Relaxed structures: Fm-3m CaO(100) on P4/nmm LaOF(100)

6 cells of CaO(100) on 3 of LaOF(100), with [011] along [011]; the film is strained by +4.4% and −1.9% in the plane and −0.5% along its normal. The learned potential PET-MAD placed the film on the substrate, for up to three pairs of terminations. DFT then relaxed up to 6 Å on each side of the interface, with the rest of the substrate held and the rest of the film rigid, and the same atoms of each slab alone.

The interface (48 Ca, 27 F, 27 La and 75 O atoms), relaxed in r2SCAN+rVV10:
177
Lattice="4.0587 5.7971 0 -8.1174 5.7971 0 0 0 50.4" pbc="T T F"
O 0.004 0.122 7.514
O -4.055 5.92 7.514
O 0.004 5.92 7.514
F 0.007 2.889 7.586
La -6.089 7.093 7.603
La -2.03 7.093 7.603
La 2.029 7.093 7.603
F -4.052 8.686 7.586
F 0.006 8.686 7.586
La -4.059 4.572 9.443
La -0.001 4.572 9.443
La -4.059 10.369 9.443
F -2.029 2.913 9.534
F 2.03 2.913 9.534
O -6.089 5.85 9.512
O -2.031 5.85 9.512
O 2.028 5.85 9.512
F -2.029 8.71 9.534
F -4.058 2.899 11.566
F 0 2.899 11.566
O -4.059 5.788 11.56
O 0 5.788 11.56
La -6.09 7.045 11.6
La -2.031 7.045 11.6
La 2.028 7.046 11.6
F -4.058 8.696 11.566
O -4.059 11.585 11.56
F -2.029 2.899 13.602
F 2.029 2.899 13.602
La -4.059 4.543 13.602
La 0 4.543 13.602
O -6.088 5.797 13.602
O -2.029 5.797 13.602
O 2.029 5.797 13.602
F -2.029 8.696 13.602
La -4.059 10.34 13.602
O 0 0 15.631
F -4.059 2.899 15.631
F 0 2.899 15.631
O -4.059 5.797 15.631
O 0 5.797 15.631
La -6.088 7.052 15.631
La -2.029 7.052 15.631
La 2.029 7.052 15.631
F -4.059 8.696 15.631
F -2.029 2.899 17.661
F 2.029 2.899 17.661
La -4.059 4.543 17.661
La 0 4.543 17.661
O -6.088 5.797 17.661
O -2.029 5.797 17.661
O 2.029 5.797 17.661
F -2.029 8.696 17.661
La -4.059 10.34 17.661
La 2.023 7.08 19.647
F -4.021 2.919 19.702
F 0.037 2.906 19.716
O -4.071 5.805 19.732
O -0.002 5.805 19.688
La -6.09 7.06 19.691
La -2.023 7.056 19.669
F -4.094 8.703 19.682
O -4.057 11.576 19.703
F -2.009 8.746 21.535
F -1.98 2.965 21.678
O -6.152 5.811 21.723
O -2.036 5.834 21.731
O 2.043 5.839 21.651
La -4.088 10.332 21.727
La 0.017 4.612 21.798
F -5.984 8.676 21.837
La -4.057 4.694 21.877
La 2.042 7.189 23.546
O 0.005 6.06 23.649
La -1.889 7.344 23.597
F 0.191 2.94 23.768
F -3.806 3.026 23.778
O 3.793 5.792 23.81
O -4.03 6.402 23.792
La -6.309 6.849 23.759
F -2.244 9.805 23.932
O -1.797 7.27 26.115
O -1.236 2.348 26.213
Ca -1.445 4.788 26.213
Ca 3.296 5.687 26.23
O -6.469 6.372 26.18
Ca -2.092 9.743 26.208
Ca 1.222 3.046 26.305
Ca -4.11 6.733 26.274
O -4.553 9.127 26.334
O -3.796 4.363 26.448
O 0.962 5.339 26.403
Ca 0.529 7.784 26.361
Ca -1.127 2.402 28.61
O 1.22 2.898 28.616
O -1.438 4.851 28.591
O 3.321 5.815 28.626
Ca -6.521 6.306 28.621
O -4.143 6.784 28.649
Ca -1.804 7.261 28.635
Ca -4.489 9.184 28.627
O -2.14 9.676 28.605
Ca -3.817 4.375 28.665
Ca 0.918 5.337 28.656
O 0.547 7.735 28.654
O -1.115 2.429 31.005
Ca 1.252 2.912 31.005
O -3.821 4.361 31.005
Ca -1.454 4.844 31.005
O 0.914 5.327 31.005
Ca 3.281 5.81 31.005
O -6.527 6.293 31.005
Ca -4.159 6.777 31.005
O -1.792 7.26 31.005
Ca 0.576 7.743 31.005
O -4.498 9.192 31.005
Ca -2.13 9.675 31.005
Ca -1.115 2.429 33.39
O 1.252 2.912 33.39
Ca -3.821 4.361 33.39
O -1.454 4.844 33.39
Ca 0.914 5.327 33.39
O 3.281 5.81 33.39
Ca -6.527 6.293 33.39
O -4.159 6.777 33.39
Ca -1.792 7.26 33.39
O 0.576 7.743 33.39
Ca -4.498 9.192 33.39
O -2.13 9.675 33.39
O -1.115 2.429 35.776
Ca 1.252 2.912 35.776
O -3.821 4.361 35.776
Ca -1.454 4.844 35.776
O 0.914 5.327 35.776
Ca 3.281 5.81 35.776
O -6.527 6.293 35.776
Ca -4.159 6.777 35.776
O -1.792 7.26 35.776
Ca 0.576 7.743 35.776
O -4.498 9.192 35.776
Ca -2.13 9.675 35.776
Ca -1.115 2.429 38.161
O 1.252 2.912 38.161
Ca -3.821 4.361 38.161
O -1.454 4.844 38.161
Ca 0.914 5.327 38.161
O 3.281 5.81 38.161
Ca -6.527 6.293 38.161
O -4.159 6.777 38.161
Ca -1.792 7.26 38.161
O 0.576 7.743 38.161
Ca -4.498 9.192 38.161
O -2.13 9.675 38.161
O -1.117 2.429 40.529
Ca 1.253 2.913 40.538
O -3.823 4.361 40.529
Ca -1.452 4.845 40.538
O 0.912 5.327 40.529
Ca 3.283 5.811 40.538
O -6.529 6.293 40.529
Ca -4.158 6.778 40.538
O -1.794 7.26 40.529
Ca 0.577 7.744 40.538
O -4.499 9.192 40.529
Ca -2.129 9.676 40.538
Ca -1.115 2.429 42.882
O 1.251 2.91 42.854
Ca -3.821 4.361 42.882
O -1.454 4.842 42.854
Ca 0.914 5.327 42.882
O 3.281 5.808 42.854
Ca -6.527 6.293 42.882
O -4.16 6.774 42.854
Ca -1.792 7.26 42.882
O 0.575 7.74 42.854
Ca -4.497 9.192 42.882
O -2.131 9.673 42.854

The strained slab of Fm-3m CaO(100) alone (48 Ca and 48 O atoms), relaxed in r2SCAN+rVV10:
96
Lattice="4.0587 5.7971 0 -8.1174 5.7971 0 0 0 30.24" pbc="T T F"
O -1.113 2.434 6.85
Ca 1.255 2.918 6.831
O -3.819 4.367 6.85
Ca -1.451 4.851 6.831
O 0.916 5.333 6.85
Ca 3.284 5.817 6.831
O -6.525 6.299 6.85
Ca -4.157 6.783 6.831
O -1.79 7.265 6.85
Ca 0.578 7.749 6.831
O -4.495 9.198 6.85
Ca -2.127 9.681 6.831
Ca -1.113 2.435 9.171
O 1.255 2.918 9.161
Ca -3.819 4.367 9.171
O -1.451 4.851 9.161
Ca 0.917 5.333 9.171
O 3.284 5.817 9.161
Ca -6.524 6.3 9.171
O -4.157 6.783 9.161
Ca -1.789 7.266 9.171
O 0.578 7.749 9.161
Ca -4.495 9.198 9.171
O -2.128 9.681 9.161
O -1.113 2.435 11.542
Ca 1.255 2.918 11.542
O -3.819 4.367 11.542
Ca -1.451 4.851 11.542
O 0.917 5.334 11.542
Ca 3.284 5.817 11.542
O -6.524 6.3 11.542
Ca -4.157 6.783 11.542
O -1.789 7.266 11.542
Ca 0.578 7.749 11.542
O -4.495 9.198 11.542
Ca -2.127 9.682 11.542
Ca -1.113 2.435 13.928
O 1.255 2.918 13.928
Ca -3.819 4.367 13.928
O -1.451 4.851 13.928
Ca 0.917 5.334 13.928
O 3.284 5.817 13.928
Ca -6.524 6.3 13.928
O -4.157 6.783 13.928
Ca -1.789 7.266 13.928
O 0.578 7.749 13.928
Ca -4.495 9.198 13.928
O -2.127 9.682 13.928
O -1.113 2.435 16.313
Ca 1.255 2.918 16.313
O -3.819 4.367 16.313
Ca -1.451 4.851 16.313
O 0.917 5.334 16.313
Ca 3.284 5.817 16.313
O -6.524 6.3 16.313
Ca -4.157 6.783 16.313
O -1.789 7.266 16.313
Ca 0.578 7.749 16.313
O -4.495 9.198 16.313
Ca -2.127 9.682 16.313
Ca -1.113 2.435 18.699
O 1.255 2.918 18.699
Ca -3.819 4.367 18.699
O -1.451 4.851 18.699
Ca 0.917 5.334 18.699
O 3.284 5.817 18.699
Ca -6.524 6.3 18.699
O -4.157 6.783 18.699
Ca -1.789 7.266 18.699
O 0.578 7.749 18.699
Ca -4.495 9.198 18.699
O -2.127 9.682 18.699
O -1.114 2.435 21.067
Ca 1.256 2.919 21.075
O -3.82 4.367 21.067
Ca -1.45 4.852 21.075
O 0.915 5.333 21.067
Ca 3.285 5.818 21.075
O -6.526 6.3 21.067
Ca -4.155 6.784 21.075
O -1.791 7.266 21.067
Ca 0.58 7.75 21.075
O -4.497 9.198 21.067
Ca -2.126 9.682 21.075
Ca -1.112 2.435 23.42
O 1.254 2.916 23.392
Ca -3.818 4.367 23.42
O -1.452 4.848 23.392
Ca 0.917 5.334 23.42
O 3.283 5.814 23.392
Ca -6.524 6.3 23.42
O -4.157 6.781 23.392
Ca -1.789 7.266 23.42
O 0.578 7.747 23.392
Ca -4.495 9.198 23.42
O -2.128 9.679 23.392
